Relaxed structures from a DFT study of Sn on Fe's site in Fe (Im-3m)

They can include metastable forms and reference structures, such as a clean host or a free molecule. Learned potentials proposed many of the starting structures, and made any amorphous part.

A periodic cell (Fe127Sn, net moment 282.5 μB), relaxed in RPBE:
128
Lattice="0 11.4422 0 11.4422 0 0 0 0 -11.4422" pbc="T T T"
Fe 1.493 1.493 -10.077
Fe 9.95 1.493 -10.077
Fe 1.494 9.95 -10.077
Fe 9.95 9.949 -10.077
Fe 4.3 1.434 -10.018
Fe 7.143 1.434 -10.018
Fe 1.435 4.3 -10.017
Fe 4.298 4.297 -10.019
Fe 7.146 4.297 -10.019
Fe 10.009 4.3 -10.018
Fe 1.434 7.143 -10.018
Fe 4.298 7.146 -10.019
Fe 7.146 7.146 -10.019
Fe 10.009 7.143 -10.018
Fe 4.3 10.009 -10.018
Fe 7.143 10.009 -10.018
Sn 0 0 -8.584
Fe 2.872 0 -8.583
Fe 5.722 0 -8.584
Fe 8.571 0 -8.583
Fe 0.001 2.872 -8.584
Fe 2.879 2.878 -8.584
Fe 5.722 2.868 -8.584
Fe 8.565 2.879 -8.583
Fe 0.001 5.721 -8.584
Fe 2.869 5.721 -8.584
Fe 5.722 5.721 -8.584
Fe 8.575 5.721 -8.583
Fe 0.001 8.571 -8.584
Fe 2.879 8.564 -8.584
Fe 5.722 8.575 -8.584
Fe 8.565 8.564 -8.584
Fe 4.3 1.434 -7.149
Fe 7.143 1.435 -7.149
Fe 1.494 1.493 -7.09
Fe 9.95 1.493 -7.09
Fe 1.435 4.3 -7.15
Fe 4.298 4.297 -7.148
Fe 7.146 4.297 -7.148
Fe 10.009 4.3 -7.149
Fe 1.435 7.143 -7.149
Fe 4.298 7.145 -7.148
Fe 7.146 7.145 -7.148
Fe 10.009 7.143 -7.149
Fe 1.494 9.949 -7.091
Fe 9.95 9.949 -7.09
Fe 4.3 10.008 -7.15
Fe 7.143 10.009 -7.149
Fe 0.001 0 -5.712
Fe 2.879 0 -5.705
Fe 5.722 0 -5.715
Fe 8.565 0 -5.705
Fe 0.001 2.878 -5.705
Fe 2.883 2.882 -5.702
Fe 5.722 2.87 -5.714
Fe 8.561 2.882 -5.701
Fe 0.001 5.721 -5.715
Fe 2.87 5.721 -5.714
Fe 5.722 5.721 -5.722
Fe 8.573 5.721 -5.714
Fe 0.001 8.564 -5.705
Fe 2.883 8.56 -5.701
Fe 5.722 8.573 -5.714
Fe 8.561 8.561 -5.701
Fe 1.435 1.434 -4.284
Fe 4.298 1.436 -4.286
Fe 7.146 1.436 -4.286
Fe 10.009 1.434 -4.284
Fe 1.436 4.297 -4.286
Fe 4.301 4.3 -4.283
Fe 7.143 4.3 -4.283
Fe 10.007 4.297 -4.286
Fe 1.436 7.145 -4.286
Fe 4.301 7.142 -4.283
Fe 7.143 7.143 -4.283
Fe 10.007 7.145 -4.286
Fe 1.435 10.008 -4.284
Fe 4.298 10.007 -4.286
Fe 7.146 10.007 -4.286
Fe 10.009 10.009 -4.284
Fe 0.001 0 -2.863
Fe 2.869 0 -2.862
Fe 5.722 0 -2.862
Fe 8.575 0 -2.862
Fe 0.001 2.868 -2.862
Fe 2.87 2.87 -2.862
Fe 5.722 2.862 -2.862
Fe 8.573 2.87 -2.862
Fe 0.001 5.721 -2.862
Fe 2.862 5.721 -2.862
Fe 5.722 5.721 -2.862
Fe 8.581 5.721 -2.862
Fe 0.001 8.574 -2.862
Fe 2.87 8.573 -2.862
Fe 5.722 8.581 -2.862
Fe 8.573 8.573 -2.862
Fe 1.435 1.434 -1.441
Fe 4.298 1.436 -1.438
Fe 7.146 1.436 -1.438
Fe 10.009 1.434 -1.441
Fe 1.436 4.297 -1.438
Fe 4.301 4.3 -1.441
Fe 7.143 4.3 -1.441
Fe 10.007 4.297 -1.438
Fe 1.436 7.145 -1.438
Fe 4.301 7.142 -1.441
Fe 7.143 7.142 -1.441
Fe 10.007 7.145 -1.438
Fe 1.435 10.008 -1.441
Fe 4.298 10.007 -1.438
Fe 7.146 10.007 -1.438
Fe 10.009 10.008 -1.441
Fe 0 0 -0.013
Fe 2.879 0 -0.02
Fe 5.722 0 -0.009
Fe 8.565 0 -0.02
Fe 0.001 2.879 -0.02
Fe 2.883 2.882 -0.023
Fe 5.722 2.87 -0.011
Fe 8.561 2.882 -0.023
Fe 0.001 5.721 -0.009
Fe 2.87 5.721 -0.011
Fe 5.722 5.721 -0.003
Fe 8.573 5.721 -0.011
Fe 0.001 8.564 -0.02
Fe 2.883 8.561 -0.023
Fe 5.722 8.573 -0.011
Fe 8.561 8.561 -0.023

A periodic cell (Fe127Sn, net moment 283.4 μB), relaxed in RPBE:
128
Lattice="0 11.4422 0 11.4422 0 0 0 0 -11.4422" pbc="T T T"
Fe 1.492 1.492 -10.074
Fe 9.95 1.492 -10.074
Fe 1.492 9.95 -10.074
Fe 9.95 9.95 -10.074
Fe 4.3 1.434 -10.015
Fe 7.142 1.434 -10.015
Fe 1.434 4.3 -10.015
Fe 4.297 4.297 -10.017
Fe 7.145 4.297 -10.017
Fe 10.009 4.3 -10.015
Fe 1.434 7.142 -10.015
Fe 4.297 7.145 -10.017
Fe 7.145 7.145 -10.017
Fe 10.009 7.142 -10.015
Fe 4.3 10.009 -10.015
Fe 7.142 10.009 -10.015
Sn 0 0 -8.582
Fe 2.871 0 -8.582
Fe 5.721 0 -8.582
Fe 8.571 0 -8.582
Fe 0 2.871 -8.582
Fe 2.878 2.878 -8.582
Fe 5.721 2.868 -8.582
Fe 8.564 2.878 -8.582
Fe 0 5.721 -8.582
Fe 2.868 5.721 -8.582
Fe 5.721 5.721 -8.582
Fe 8.575 5.721 -8.582
Fe 0 8.571 -8.582
Fe 2.878 8.564 -8.582
Fe 5.721 8.575 -8.582
Fe 8.564 8.564 -8.582
Fe 4.3 1.434 -7.148
Fe 7.142 1.434 -7.148
Fe 1.492 1.492 -7.09
Fe 9.95 1.492 -7.09
Fe 1.434 4.3 -7.148
Fe 4.297 4.297 -7.147
Fe 7.145 4.297 -7.147
Fe 10.009 4.3 -7.148
Fe 1.434 7.142 -7.148
Fe 4.297 7.145 -7.147
Fe 7.145 7.145 -7.147
Fe 10.009 7.142 -7.148
Fe 1.492 9.95 -7.09
Fe 4.3 10.009 -7.148
Fe 7.142 10.009 -7.148
Fe 9.95 9.95 -7.09
Fe 0 0 -5.71
Fe 2.878 0 -5.703
Fe 5.721 0 -5.714
Fe 8.564 0 -5.703
Fe 0 2.878 -5.703
Fe 2.881 2.881 -5.7
Fe 5.721 2.87 -5.712
Fe 8.561 2.881 -5.7
Fe 0 5.721 -5.714
Fe 2.87 5.721 -5.712
Fe 5.721 5.721 -5.721
Fe 8.573 5.721 -5.712
Fe 0 8.564 -5.703
Fe 2.881 8.561 -5.7
Fe 5.721 8.573 -5.712
Fe 8.561 8.561 -5.7
Fe 1.434 1.434 -4.282
Fe 4.297 1.435 -4.284
Fe 7.145 1.435 -4.284
Fe 10.009 1.434 -4.282
Fe 1.435 4.297 -4.284
Fe 4.3 4.3 -4.281
Fe 7.142 4.3 -4.281
Fe 10.007 4.297 -4.284
Fe 1.435 7.145 -4.284
Fe 4.3 7.142 -4.281
Fe 7.142 7.142 -4.281
Fe 10.007 7.145 -4.284
Fe 1.434 10.009 -4.282
Fe 4.297 10.007 -4.284
Fe 7.145 10.007 -4.284
Fe 10.009 10.009 -4.282
Fe 0 0 -2.861
Fe 2.868 0 -2.861
Fe 5.721 0 -2.861
Fe 8.575 0 -2.861
Fe 0 2.868 -2.861
Fe 2.87 2.87 -2.861
Fe 5.721 2.861 -2.861
Fe 8.573 2.87 -2.861
Fe 0 5.721 -2.861
Fe 2.861 5.721 -2.861
Fe 5.721 5.721 -2.861
Fe 8.582 5.721 -2.861
Fe 0 8.575 -2.861
Fe 2.87 8.573 -2.861
Fe 5.721 8.582 -2.861
Fe 8.573 8.573 -2.861
Fe 1.434 1.434 -1.439
Fe 4.297 1.435 -1.437
Fe 7.145 1.435 -1.437
Fe 10.009 1.434 -1.439
Fe 1.435 4.297 -1.437
Fe 4.3 4.3 -1.44
Fe 7.142 4.3 -1.44
Fe 10.007 4.297 -1.437
Fe 1.435 7.145 -1.437
Fe 4.3 7.142 -1.44
Fe 7.142 7.142 -1.44
Fe 10.007 7.145 -1.437
Fe 1.434 10.009 -1.439
Fe 4.297 10.007 -1.437
Fe 7.145 10.007 -1.437
Fe 10.009 10.009 -1.439
Fe 0 0 -0.011
Fe 2.878 0 -0.018
Fe 5.721 0 -0.007
Fe 8.564 0 -0.018
Fe 0 2.878 -0.018
Fe 2.881 2.881 -0.021
Fe 5.721 2.87 -0.009
Fe 8.561 2.881 -0.021
Fe 0 5.721 -0.007
Fe 2.87 5.721 -0.009
Fe 5.721 5.721 0
Fe 8.573 5.721 -0.009
Fe 0 8.564 -0.018
Fe 2.881 8.561 -0.021
Fe 5.721 8.573 -0.009
Fe 8.561 8.561 -0.021

A periodic cell (Fe127Sn, net moment 264.9 μB), relaxed in PBEsol:
128
Lattice="0 11.1466 0 11.1466 0 0 0 0 -11.1466" pbc="T T T"
Fe 4.19 1.398 -9.758
Fe 6.957 1.398 -9.758
Fe 1.457 1.457 -9.817
Fe 9.69 1.457 -9.817
Fe 1.398 4.19 -9.758
Fe 4.185 4.185 -9.757
Fe 6.961 4.185 -9.757
Fe 9.748 4.19 -9.758
Fe 1.398 6.957 -9.758
Fe 4.185 6.961 -9.757
Fe 6.961 6.961 -9.757
Fe 9.748 6.957 -9.758
Fe 1.457 9.69 -9.817
Fe 4.19 9.748 -9.758
Fe 6.957 9.748 -9.758
Fe 9.69 9.69 -9.817
Sn 0 0 -8.36
Fe 2.795 0 -8.36
Fe 5.573 0 -8.36
Fe 8.351 0 -8.36
Fe 0 2.795 -8.36
Fe 2.804 2.804 -8.36
Fe 5.573 2.79 -8.36
Fe 8.343 2.804 -8.36
Fe 0 5.573 -8.36
Fe 2.79 5.573 -8.36
Fe 5.573 5.573 -8.36
Fe 8.356 5.573 -8.36
Fe 2.804 8.343 -8.36
Fe 8.343 8.343 -8.36
Fe 0 8.351 -8.36
Fe 5.573 8.356 -8.36
Fe 4.19 1.398 -6.962
Fe 6.957 1.398 -6.962
Fe 1.398 4.19 -6.962
Fe 4.185 4.185 -6.963
Fe 6.961 4.185 -6.963
Fe 9.748 4.19 -6.962
Fe 1.398 6.957 -6.962
Fe 4.185 6.961 -6.963
Fe 6.961 6.961 -6.963
Fe 9.748 6.957 -6.962
Fe 4.19 9.748 -6.962
Fe 6.957 9.748 -6.962
Fe 1.457 1.457 -6.903
Fe 9.69 1.457 -6.903
Fe 1.457 9.69 -6.903
Fe 9.69 9.69 -6.903
Fe 0 0 -5.565
Fe 2.804 0 -5.556
Fe 5.573 0 -5.57
Fe 8.343 0 -5.556
Fe 0 2.804 -5.556
Fe 2.804 2.804 -5.556
Fe 5.573 2.791 -5.569
Fe 8.343 2.804 -5.556
Fe 0 5.573 -5.57
Fe 2.791 5.573 -5.569
Fe 5.573 5.573 -5.568
Fe 8.355 5.573 -5.569
Fe 0 8.343 -5.556
Fe 2.804 8.343 -5.556
Fe 8.343 8.343 -5.556
Fe 5.573 8.355 -5.569
Fe 1.398 1.398 -4.17
Fe 4.185 1.397 -4.175
Fe 6.961 1.397 -4.175
Fe 9.748 1.398 -4.17
Fe 1.397 4.185 -4.175
Fe 4.187 4.187 -4.173
Fe 6.96 4.187 -4.173
Fe 9.75 4.185 -4.175
Fe 1.397 6.961 -4.175
Fe 4.187 6.96 -4.173
Fe 6.96 6.96 -4.173
Fe 9.75 6.961 -4.175
Fe 1.398 9.748 -4.17
Fe 4.185 9.75 -4.175
Fe 6.961 9.75 -4.175
Fe 9.748 9.748 -4.17
Fe 0 0 -2.787
Fe 2.79 0 -2.787
Fe 5.573 0 -2.787
Fe 8.356 0 -2.787
Fe 0 2.79 -2.787
Fe 2.791 2.791 -2.787
Fe 5.573 2.791 -2.787
Fe 8.355 2.791 -2.787
Fe 0 5.573 -2.787
Fe 2.791 5.573 -2.787
Fe 5.573 5.573 -2.787
Fe 8.355 5.573 -2.787
Fe 0 8.356 -2.787
Fe 2.791 8.355 -2.787
Fe 5.573 8.355 -2.787
Fe 8.355 8.355 -2.787
Fe 1.398 1.398 -1.403
Fe 4.185 1.397 -1.398
Fe 6.961 1.397 -1.398
Fe 9.748 1.398 -1.403
Fe 1.397 4.185 -1.398
Fe 4.187 4.187 -1.4
Fe 6.96 4.187 -1.4
Fe 9.75 4.185 -1.398
Fe 1.397 6.961 -1.398
Fe 4.187 6.96 -1.4
Fe 6.96 6.96 -1.4
Fe 9.75 6.961 -1.398
Fe 1.398 9.748 -1.403
Fe 4.185 9.75 -1.398
Fe 6.961 9.75 -1.398
Fe 9.748 9.748 -1.403
Fe 0 0 -0.009
Fe 2.804 0 -0.017
Fe 5.573 0 -0.004
Fe 8.343 0 -0.017
Fe 0 2.804 -0.017
Fe 2.804 2.804 -0.017
Fe 5.573 2.791 -0.004
Fe 8.343 2.804 -0.017
Fe 0 5.573 -0.004
Fe 2.791 5.573 -0.004
Fe 5.573 5.573 -0.005
Fe 8.355 5.573 -0.004
Fe 0 8.343 -0.017
Fe 2.804 8.343 -0.017
Fe 8.343 8.343 -0.017
Fe 5.573 8.355 -0.004
